Relaxed structures: amorphous Sc0.9Sr0.1O1.24N0.14 on GaN

The learned potential PET-MAD made the insulator by melting and quenching. DFT then relaxed each cell, the stacks only partly.

A periodic stack with two interfaces, and hydrogen caps where the channel is cut (Ga120H18N128O68Sc44Sr5), relaxed in r2SCAN:
383
Lattice="9.5674 5.5237 0 -9.5674 5.5237 0 0 0 47.1057" pbc="T T T"
Ga -3.173 5.547 0.044
Ga 3.165 5.532 0.017
Ga 6.373 5.547 -0.003
Ga -1.583 2.81 0.095
Ga 0.006 5.551 0.137
Ga -1.558 8.304 0.069
Ga 1.618 2.765 0.301
N -8.002 4.634 0.546
N 0.009 1.836 0.623
N -3.18 1.86 0.644
N -4.767 4.61 0.616
N 4.771 4.622 0.641
N 7.996 4.639 0.608
N -6.355 7.351 0.627
N 3.194 7.387 0.617
N -1.598 4.648 0.713
N 1.586 4.601 0.713
N -3.17 7.383 0.652
N 0.051 7.414 0.673
Ga 1.584 10.131 2.518
Ga -0.01 1.821 2.607
Ga -4.785 4.602 2.569
Ga -1.601 4.612 2.634
Ga 4.784 4.606 2.584
Ga 7.983 4.615 2.562
Ga -6.358 7.348 2.603
Ga -3.185 7.367 2.599
Ga 0.014 7.385 2.603
Ga 3.186 7.377 2.57
Ga 6.369 7.365 2.59
Ga 1.597 4.615 2.656
N 0 0 3.237
N -4.784 2.762 3.237
N -1.595 2.762 3.237
N 1.595 2.762 3.237
N 4.784 2.762 3.237
N -6.378 5.524 3.237
N -3.189 5.524 3.237
N 0 5.524 3.237
N 3.189 5.524 3.237
N 6.378 5.524 3.237
N -1.595 8.286 3.237
N 1.595 8.286 3.237
Ga 0 0 5.194
Ga -4.784 2.762 5.194
Ga -1.595 2.762 5.194
Ga 1.595 2.762 5.194
Ga 4.784 2.762 5.194
Ga -6.378 5.524 5.194
Ga -3.189 5.524 5.194
Ga 0 5.524 5.194
Ga 3.189 5.524 5.194
Ga 6.378 5.524 5.194
Ga -1.595 8.286 5.194
Ga 1.595 8.286 5.194
N -3.189 1.841 5.835
N 0 1.841 5.835
N 3.189 1.841 5.835
N -7.973 4.603 5.835
N -4.784 4.603 5.835
N -1.595 4.603 5.835
N 1.595 4.603 5.835
N 4.784 4.603 5.835
N 7.973 4.603 5.835
N -3.189 7.365 5.835
N 0 7.365 5.835
N 3.189 7.365 5.835
Ga -3.189 1.841 7.792
Ga 0 1.841 7.792
Ga 3.189 1.841 7.792
Ga -7.973 4.603 7.792
Ga -4.784 4.603 7.792
Ga -1.595 4.603 7.792
Ga 1.595 4.603 7.792
Ga 4.784 4.603 7.792
Ga 7.973 4.603 7.792
Ga -3.189 7.365 7.792
Ga 0 7.365 7.792
Ga 3.189 7.365 7.792
N 0 0 8.432
N -4.784 2.762 8.432
N -1.595 2.762 8.432
N 1.595 2.762 8.432
N 4.784 2.762 8.432
N -6.378 5.524 8.432
N -3.189 5.524 8.432
N 0 5.524 8.432
N 3.189 5.524 8.432
N 6.378 5.524 8.432
N -1.595 8.286 8.432
N 1.595 8.286 8.432
Ga 0 0 10.389
Ga -4.784 2.762 10.389
Ga -1.595 2.762 10.389
Ga 1.595 2.762 10.389
Ga 4.784 2.762 10.389
Ga -6.378 5.524 10.389
Ga -3.189 5.524 10.389
Ga 0 5.524 10.389
Ga 3.189 5.524 10.389
Ga 6.378 5.524 10.389
Ga -1.595 8.286 10.389
Ga 1.595 8.286 10.389
N -3.189 1.841 11.029
N 0 1.841 11.029
N 3.189 1.841 11.029
N -7.973 4.603 11.029
N -4.784 4.603 11.029
N -1.595 4.603 11.029
N 1.595 4.603 11.029
N 4.784 4.603 11.029
N 7.973 4.603 11.029
N -3.189 7.365 11.029
N 0 7.365 11.029
N 3.189 7.365 11.029
H -3.189 1.841 12.049
H 0 1.841 12.049
H 3.189 1.841 12.049
H -7.973 4.603 12.049
H -1.595 4.603 12.049
H 4.784 4.603 12.049
H -3.189 7.365 12.049
H 0 7.365 12.049
H 3.189 7.365 12.049
H -3.189 1.841 16.009
H 0 1.841 16.009
H 3.189 1.841 16.009
H -7.973 4.603 16.009
H -1.595 4.603 16.009
H 4.784 4.603 16.009
H -3.189 7.365 16.009
H 0 7.365 16.009
H 3.189 7.365 16.009
N -3.189 1.841 17.029
N 0 1.841 17.029
N 3.189 1.841 17.029
N -7.973 4.603 17.029
N -4.784 4.603 17.029
N -1.595 4.603 17.029
N 1.595 4.603 17.029
N 4.784 4.603 17.029
N 7.973 4.603 17.029
N -3.189 7.365 17.029
N 0 7.365 17.029
N 3.189 7.365 17.029
Ga 0 0 17.669
Ga -4.784 2.762 17.669
Ga -1.595 2.762 17.669
Ga 1.595 2.762 17.669
Ga 4.784 2.762 17.669
Ga -6.378 5.524 17.669
Ga -3.189 5.524 17.669
Ga 0 5.524 17.669
Ga 3.189 5.524 17.669
Ga 6.378 5.524 17.669
Ga -1.595 8.286 17.669
Ga 1.595 8.286 17.669
N 0 0 19.626
N -4.784 2.762 19.626
N -1.595 2.762 19.626
N 1.595 2.762 19.626
N 4.784 2.762 19.626
N -6.378 5.524 19.626
N -3.189 5.524 19.626
N 0 5.524 19.626
N 3.189 5.524 19.626
N 6.378 5.524 19.626
N -1.595 8.286 19.626
N 1.595 8.286 19.626
Ga -3.189 1.841 20.266
Ga 0 1.841 20.266
Ga 3.189 1.841 20.266
Ga -7.973 4.603 20.266
Ga -4.784 4.603 20.266
Ga -1.595 4.603 20.266
Ga 1.595 4.603 20.266
Ga 4.784 4.603 20.266
Ga 7.973 4.603 20.266
Ga -3.189 7.365 20.266
Ga 0 7.365 20.266
Ga 3.189 7.365 20.266
N -3.189 1.841 22.223
N 0 1.841 22.223
N 3.189 1.841 22.223
N -7.973 4.603 22.223
N -4.784 4.603 22.223
N -1.595 4.603 22.223
N 1.595 4.603 22.223
N 4.784 4.603 22.223
N 7.973 4.603 22.223
N -3.189 7.365 22.223
N 0 7.365 22.223
N 3.189 7.365 22.223
Ga 0 0 22.863
Ga -4.784 2.762 22.863
Ga -1.595 2.762 22.863
Ga 1.595 2.762 22.863
Ga 4.784 2.762 22.863
Ga -6.378 5.524 22.863
Ga -3.189 5.524 22.863
Ga 0 5.524 22.863
Ga 3.189 5.524 22.863
Ga 6.378 5.524 22.863
Ga -1.595 8.286 22.863
Ga 1.595 8.286 22.863
N 0 0 24.82
N -4.784 2.762 24.82
N -1.595 2.762 24.82
N 1.595 2.762 24.82
N 4.784 2.762 24.82
N -6.378 5.524 24.82
N -3.189 5.524 24.82
N 0 5.524 24.82
N 3.189 5.524 24.82
N 6.378 5.524 24.82
N -1.595 8.286 24.82
N 1.595 8.286 24.82
Ga 3.186 1.877 25.428
Ga -4.761 4.58 25.436
Ga 1.561 10.101 25.439
Ga 0.001 1.842 25.469
Ga -1.588 4.602 25.471
Ga 1.597 4.608 25.491
Ga 4.776 4.616 25.482
Ga 7.964 4.599 25.47
Ga -3.186 7.368 25.464
Ga 0.012 7.366 25.518
Ga 3.183 7.356 25.5
Ga 6.378 7.356 25.473
N -0.001 1.823 27.399
N 3.178 1.858 27.412
N -4.803 4.561 27.44
N -1.613 4.593 27.412
N 1.581 4.584 27.421
N 4.76 4.607 27.41
N -3.193 7.346 27.392
N 3.182 7.338 27.423
N 6.376 7.331 27.41
N -1.605 10.098 27.398
N 1.563 10.103 27.418
N 0.047 7.375 27.494
Ga -6.411 5.524 27.63
Ga -1.597 2.733 28.017
Ga 4.796 2.779 28.036
Ga -3.199 5.519 28.035
Ga 1.563 2.763 28.101
Ga 0 5.513 28.085
Ga 6.369 5.476 28.062
Ga 9.531 5.513 28.057
Ga 4.77 8.192 28.103
Ga -1.589 8.263 28.069
Ga 3.16 5.509 28.174
Ga 1.662 8.28 28.234
O 4.845 2.806 29.85
O -1.644 2.682 29.869
O 1.465 2.695 29.925
O -0.114 5.313 29.904
O 6.38 5.408 29.918
O -3.291 5.506 29.885
O 9.443 5.501 29.872
O 4.881 8.121 29.936
O -1.736 8.265 29.887
N 3.059 5.459 30.04
O 2.143 8.514 29.985
Sr -5.598 4.613 30.931
Sc -1.709 4.554 30.88
Sc 6.424 7.221 30.931
Sc -3.281 7.372 30.909
Sc 1.464 4.491 31.014
Sc 4.627 4.485 31.049
Sc -1.475 9.942 31.035
Sc 0.099 1.639 31.067
Sc 3.011 7.183 31.23
O -0.208 3.555 31.991
O 8.113 6.245 32.126
O 4.909 6.321 32.07
O -4.872 6.644 32.094
O -3.254 9.126 32.088
O -3.021 3.374 32.279
O -1.947 6.203 32.324
O 3.031 3.786 32.39
O 1.374 0.848 32.515
O 1.492 6.185 32.48
O -0.281 9.053 32.462
O 3.627 8.545 32.841
Sc 2.975 1.837 33.141
Sc -0.224 7.168 33.071
Sc -3.753 5.944 33.609
Sc -1.409 3.489 33.652
Sc 5.312 7.37 33.735
Sc 0.051 10.731 33.689
Sc 6.197 3.835 34.092
Sc 2.188 4.727 34.187
O -5.669 5.723 34.419
Sc -6.481 3.895 34.529
O 0.253 4.225 34.641
O -2.456 2.168 34.735
O -1.575 9.907 34.742
O -2.609 4.729 34.79
N 5.432 5.56 34.944
N 2.62 2.77 35.031
N -3.548 7.464 35.022
O -0.536 7.108 35.114
N 1.179 9.701 35.109
O -0.11 1.087 35.542
O 2.499 5.962 35.728
O 4.429 8.342 35.664
Sc 7.368 5.978 35.892
Sc -2.159 6.282 36.008
Sc -5.455 7.237 35.967
Sc 0.663 2.951 36.076
Sc -0.443 8.814 36.175
Sc -2.996 3.374 36.365
Sc 4.275 6.389 36.43
Sc -8.396 5.506 36.774
O -1.151 3.547 37.175
O -3.636 5.057 37.328
O -6.562 6.047 37.294
O 6.215 7.056 37.295
O 7.748 4.487 37.365
O 4.462 2.791 37.726
Sr 1.318 6.143 37.84
O -1.782 7.168 37.78
O 0.886 9.309 37.837
O 1.422 3.676 37.911
Sr -5.803 3.879 38.189
Sc -3.207 8.671 38.223
O 0.588 1.249 38.377
Sc 2.624 2.148 38.541
O 3.815 6.588 38.541
Sc -0.384 2.981 38.975
Sc -2.868 5.752 39.055
Sc 5.852 6.457 39.186
Sr -0.623 10.508 39.458
O 6.301 4.574 39.719
O -1.976 1.898 39.82
O -3.377 7.453 39.957
O -4.318 4.605 40.076
O -1.505 4.666 40.077
O 1.428 6.351 40.29
O -6.635 6.87 40.349
O 0.875 3.458 40.708
O 5.085 7.368 40.84
Sc 3.313 6.348 40.95
Sc -2.993 3.189 41.042
Sc 0.108 5.236 41.151
Sc 5.642 3.334 41.254
Sc -5.471 5.571 41.432
O 3.78 4.395 41.518
Sc 2.436 2.742 41.74
O -7.027 4.661 42.448
O -5.039 7.329 42.456
O 6.838 3.97 42.705
O -2.013 2.896 42.799
O -0.108 6.196 42.913
O 3.037 7.021 42.898
O -4.393 4.516 42.977
N 1.46 2.185 43.44
Sc 3.426 8.915 43.837
Sr 4.548 4.736 43.931
Sc -7.895 5.763 43.938
Sc -0.482 2.192 43.969
Sc 1.612 6.453 44.234
Sc -3.141 3.641 44.312
Sc -4.784 6.511 44.294
Sc -1.372 6.514 44.39
Sc -1.786 10.005 44.365
N -0.196 0.24 44.923
N -6.27 5.39 45.104
O 1.814 8.246 45.119
O -4.668 2.76 45.206
O -3.045 5.592 45.196
O 2.838 5.399 45.349
O 6.373 5.435 45.286
O -4.724 8.2 45.282
O -1.471 8.262 45.302
O -1.502 3.099 45.408
O 0.017 5.751 45.44
Ga -0.018 0.035 46.852
Ga -6.375 5.498 46.963
Ga 1.621 8.319 46.991
Ga -4.776 2.758 47.066
Ga 4.806 2.79 47.087

A periodic stack with two interfaces, and hydrogen caps where the channel is cut (Ga120H18N128O68Sc44Sr5), relaxed in r2SCAN:
383
Lattice="9.5674 5.5237 0 -9.5674 5.5237 0 0 0 46.8498" pbc="T T T"
Ga -1.575 2.764 0.011
Ga -6.362 5.51 0.03
Ga 4.815 8.26 0.03
Ga -3.132 5.531 0.086
Ga 1.626 2.752 0.355
N 0.025 1.82 0.636
N -7.964 4.599 0.633
N 4.816 4.613 0.626
N 6.412 7.344 0.649
N -6.322 7.371 0.641
N 0.042 7.362 0.605
N 3.203 7.356 0.627
N -1.558 10.127 0.617
N -4.748 4.595 0.656
N -1.533 4.599 0.671
N 1.653 4.607 0.651
N -3.128 7.383 0.654
Ga -0.018 1.823 2.616
Ga -4.777 4.598 2.597
Ga -1.586 4.603 2.6
Ga 1.603 4.629 2.623
Ga 4.79 4.61 2.568
Ga -6.349 7.357 2.625
Ga -3.174 7.373 2.588
Ga 0.003 7.373 2.56
Ga 3.186 7.367 2.573
Ga 6.378 7.357 2.586
Ga -1.593 10.125 2.561
Ga 1.588 10.121 2.57
N 0 0 3.237
N -4.784 2.762 3.237
N -1.595 2.762 3.237
N 1.595 2.762 3.237
N 4.784 2.762 3.237
N -6.378 5.524 3.237
N -3.189 5.524 3.237
N 0 5.524 3.237
N 3.189 5.524 3.237
N 6.378 5.524 3.237
N -1.595 8.286 3.237
N 1.595 8.286 3.237
Ga 0 0 5.194
Ga -4.784 2.762 5.194
Ga -1.595 2.762 5.194
Ga 1.595 2.762 5.194
Ga 4.784 2.762 5.194
Ga -6.378 5.524 5.194
Ga -3.189 5.524 5.194
Ga 0 5.524 5.194
Ga 3.189 5.524 5.194
Ga 6.378 5.524 5.194
Ga -1.595 8.286 5.194
Ga 1.595 8.286 5.194
N -3.189 1.841 5.835
N 0 1.841 5.835
N 3.189 1.841 5.835
N -7.973 4.603 5.835
N -4.784 4.603 5.835
N -1.595 4.603 5.835
N 1.595 4.603 5.835
N 4.784 4.603 5.835
N 7.973 4.603 5.835
N -3.189 7.365 5.835
N 0 7.365 5.835
N 3.189 7.365 5.835
Ga -3.189 1.841 7.792
Ga 0 1.841 7.792
Ga 3.189 1.841 7.792
Ga -7.973 4.603 7.792
Ga -4.784 4.603 7.792
Ga -1.595 4.603 7.792
Ga 1.595 4.603 7.792
Ga 4.784 4.603 7.792
Ga 7.973 4.603 7.792
Ga -3.189 7.365 7.792
Ga 0 7.365 7.792
Ga 3.189 7.365 7.792
N 0 0 8.432
N -4.784 2.762 8.432
N -1.595 2.762 8.432
N 1.595 2.762 8.432
N 4.784 2.762 8.432
N -6.378 5.524 8.432
N -3.189 5.524 8.432
N 0 5.524 8.432
N 3.189 5.524 8.432
N 6.378 5.524 8.432
N -1.595 8.286 8.432
N 1.595 8.286 8.432
Ga 0 0 10.389
Ga -4.784 2.762 10.389
Ga -1.595 2.762 10.389
Ga 1.595 2.762 10.389
Ga 4.784 2.762 10.389
Ga -6.378 5.524 10.389
Ga -3.189 5.524 10.389
Ga 0 5.524 10.389
Ga 3.189 5.524 10.389
Ga 6.378 5.524 10.389
Ga -1.595 8.286 10.389
Ga 1.595 8.286 10.389
N -3.189 1.841 11.029
N 0 1.841 11.029
N 3.189 1.841 11.029
N -7.973 4.603 11.029
N -4.784 4.603 11.029
N -1.595 4.603 11.029
N 1.595 4.603 11.029
N 4.784 4.603 11.029
N 7.973 4.603 11.029
N -3.189 7.365 11.029
N 0 7.365 11.029
N 3.189 7.365 11.029
H -3.189 1.841 12.049
H 0 1.841 12.049
H 3.189 1.841 12.049
H -7.973 4.603 12.049
H -1.595 4.603 12.049
H 4.784 4.603 12.049
H -3.189 7.365 12.049
H 0 7.365 12.049
H 3.189 7.365 12.049
H -3.189 1.841 16.009
H 0 1.841 16.009
H 3.189 1.841 16.009
H -7.973 4.603 16.009
H -1.595 4.603 16.009
H 4.784 4.603 16.009
H -3.189 7.365 16.009
H 0 7.365 16.009
H 3.189 7.365 16.009
N -3.189 1.841 17.029
N 0 1.841 17.029
N 3.189 1.841 17.029
N -7.973 4.603 17.029
N -4.784 4.603 17.029
N -1.595 4.603 17.029
N 1.595 4.603 17.029
N 4.784 4.603 17.029
N 7.973 4.603 17.029
N -3.189 7.365 17.029
N 0 7.365 17.029
N 3.189 7.365 17.029
Ga 0 0 17.669
Ga -4.784 2.762 17.669
Ga -1.595 2.762 17.669
Ga 1.595 2.762 17.669
Ga 4.784 2.762 17.669
Ga -6.378 5.524 17.669
Ga -3.189 5.524 17.669
Ga 0 5.524 17.669
Ga 3.189 5.524 17.669
Ga 6.378 5.524 17.669
Ga -1.595 8.286 17.669
Ga 1.595 8.286 17.669
N 0 0 19.626
N -4.784 2.762 19.626
N -1.595 2.762 19.626
N 1.595 2.762 19.626
N 4.784 2.762 19.626
N -6.378 5.524 19.626
N -3.189 5.524 19.626
N 0 5.524 19.626
N 3.189 5.524 19.626
N 6.378 5.524 19.626
N -1.595 8.286 19.626
N 1.595 8.286 19.626
Ga -3.189 1.841 20.266
Ga 0 1.841 20.266
Ga 3.189 1.841 20.266
Ga -7.973 4.603 20.266
Ga -4.784 4.603 20.266
Ga -1.595 4.603 20.266
Ga 1.595 4.603 20.266
Ga 4.784 4.603 20.266
Ga 7.973 4.603 20.266
Ga -3.189 7.365 20.266
Ga 0 7.365 20.266
Ga 3.189 7.365 20.266
N -3.189 1.841 22.223
N 0 1.841 22.223
N 3.189 1.841 22.223
N -7.973 4.603 22.223
N -4.784 4.603 22.223
N -1.595 4.603 22.223
N 1.595 4.603 22.223
N 4.784 4.603 22.223
N 7.973 4.603 22.223
N -3.189 7.365 22.223
N 0 7.365 22.223
N 3.189 7.365 22.223
Ga 0 0 22.863
Ga -4.784 2.762 22.863
Ga -1.595 2.762 22.863
Ga 1.595 2.762 22.863
Ga 4.784 2.762 22.863
Ga -6.378 5.524 22.863
Ga -3.189 5.524 22.863
Ga 0 5.524 22.863
Ga 3.189 5.524 22.863
Ga 6.378 5.524 22.863
Ga -1.595 8.286 22.863
Ga 1.595 8.286 22.863
N 0 0 24.82
N -4.784 2.762 24.82
N -1.595 2.762 24.82
N 1.595 2.762 24.82
N 4.784 2.762 24.82
N -6.378 5.524 24.82
N -3.189 5.524 24.82
N 0 5.524 24.82
N 3.189 5.524 24.82
N 6.378 5.524 24.82
N -1.595 8.286 24.82
N 1.595 8.286 24.82
Ga 0.018 1.828 25.44
Ga -1.599 4.631 25.448
Ga 6.352 7.349 25.435
Ga 3.189 1.847 25.489
Ga -4.788 4.611 25.472
Ga 1.592 4.606 25.473
Ga 4.774 4.597 25.476
Ga -3.194 7.376 25.487
Ga -0.005 7.371 25.491
Ga 3.175 7.362 25.46
Ga -1.595 10.122 25.476
Ga 1.594 10.124 25.48
N -0.026 1.832 27.418
N 3.144 1.865 27.444
N -4.81 4.628 27.408
N -1.632 4.618 27.445
N 1.552 4.611 27.409
N 4.742 4.601 27.409
N 7.953 4.597 27.411
N 6.33 7.348 27.42
N -3.22 7.387 27.425
N -0.038 7.364 27.447
N 3.141 7.364 27.381
N 1.566 10.132 27.422
Ga -1.638 2.754 27.713
Ga 3.155 5.535 28.049
Ga 4.718 8.309 28.033
Ga 1.55 2.796 28.089
Ga 4.755 2.774 28.106
Ga -6.411 5.537 28.057
Ga -0.012 5.528 28.098
Ga 6.355 5.478 28.072
Ga 9.524 5.5 28.1
Ga -3.249 5.553 28.112
Ga -1.634 8.296 28.108
Ga 1.571 8.289 28.071
O 4.53 8.256 29.813
O 1.35 2.839 29.933
O 6.263 5.359 29.869
O 3.035 5.515 29.886
O -6.432 5.581 29.91
O -3.241 5.735 29.916
O 1.527 8.283 29.93
O -0.005 11.027 29.919
O 4.695 2.768 29.964
O -0.072 5.485 29.957
O -1.632 8.336 29.965
Sc 1.454 0.988 30.996
Sc 4.993 6.546 30.953
Sc -6.325 3.743 31.063
Sc 3.216 3.721 31.093
Sc -1.701 6.486 31.054
Sc 1.67 6.577 31.079
Sc 6.263 3.778 31.244
Sc -4.864 6.383 31.161
Sc -0.094 9.272 31.155
Sc -0.08 3.873 31.344
O -8.08 4.685 31.979
O 2.943 1.895 32.114
N -3.172 1.961 32.121
N 4.657 4.711 32.128
O 0.037 7.366 32.065
O 3.321 7.385 32.096
O -3.285 7.294 32.183
O 1.582 4.675 32.261
O 0.152 2.071 32.355
N -5.06 4.728 32.413
O -1.327 5.006 32.375
O -1.642 9.967 32.36
Sc -1.608 0.966 32.7
Sc -4.395 2.931 33.33
Sc 3.468 5.573 33.702
Sc -0.02 6.098 33.843
Sc 1.474 3.08 33.907
Sc -3.359 5.972 33.86
Sr -7.035 5.374 33.971
O 1.848 6.579 34.538
O 3.141 3.772 34.679
O 7.82 6.303 34.685
O 4.567 6.94 34.713
O 0.108 4.183 34.788
O -3.485 4.035 34.877
N -1.696 6.557 34.911
Sr -2.098 9.363 34.908
O -4.926 6.418 35.085
O 1.511 1.704 35.468
Sc -1.61 4.383 35.789
O -6.792 3.93 35.882
Sc -0.42 1.106 36.133
Sc 3.474 2.225 36.122
Sc 6.163 6.998 36.144
Sc 2.878 7.451 36.086
Sc -4.949 4.653 36.345
O 6.161 5.084 36.662
O -0.013 10.316 36.727
N -1.689 2.495 36.986
O 4.65 7.962 37.135
O -1.046 5.134 37.479
O -6.058 6.09 37.487
O 1.865 6.453 37.519
O 3.602 3.488 37.617
Sr 1.17 4.165 37.661
Sc -7.832 4.923 37.811
Sr -0.89 7.385 37.846
O -3.851 4.669 38.002
Sc 5.34 4.242 38.237
O -3.235 8.035 38.455
Sc -2.003 3.828 38.695
Sc -4.514 6.4 38.957
Sc -5.082 3.141 39.056
N 2.368 8.933 39.062
Sc 2.122 6.988 39.405
O -8.375 5.849 39.529
O -0.316 3.826 39.799
O 4.11 6.766 39.861
O 6.22 4.736 40.045
O 0.253 6.837 39.977
O -3.317 2.879 40.205
O -5.419 4.994 40.294
N -2.609 5.953 40.269
O -4.981 7.82 40.482
Sc -3.098 8.314 40.668
Sc -7.468 4.646 40.774
Sc -0.69 5.506 40.986
Sc 5.779 6.46 40.951
Sr -0.029 1.839 41.205
Sc -3.748 4.713 41.349
Sc -5.929 7.351 42.15
O -7.562 6.243 42.268
O 7.57 6.391 42.433
O 0.022 4.04 42.61
N 0.213 9.407 42.617
O -3.16 9.012 42.709
O -4.421 6.206 42.838
O 4.877 6.425 42.821
O 1.726 6.522 42.756
O 3.226 3.62 42.932
O -6.195 3.771 42.874
O -1.409 6.403 42.916
O -3.11 3.731 43.034
Sc -1.42 10.226 43.539
Sc 1.66 4.738 43.558
Sc 0.162 7.607 43.59
Sc 3.286 7.445 43.698
Sc 4.851 4.51 43.829
Sc -7.917 4.83 43.796
Sc -3.027 1.839 43.888
Sc -3.01 7.326 43.927
Sc -1.407 4.535 43.961
Sc -4.774 4.63 44.133
O 3.26 5.496 44.938
O 6.462 5.515 44.945
O -1.43 8.328 44.92
O 1.694 8.311 44.93
O 0.032 11.002 44.926
O 0.218 5.342 45.022
O 4.827 8.228 45.031
O -4.474 8.364 45.027
O -1.61 2.787 45.053
O -6.341 5.493 45.073
O -3.056 5.546 45.102
Ga 0.022 11.029 46.745
Ga 0.051 5.518 46.837
Ga 3.243 5.53 46.787
Ga 6.424 5.509 46.798
Ga -4.709 8.297 46.825
Ga -1.537 8.301 46.777
Ga 1.63 8.291 46.776
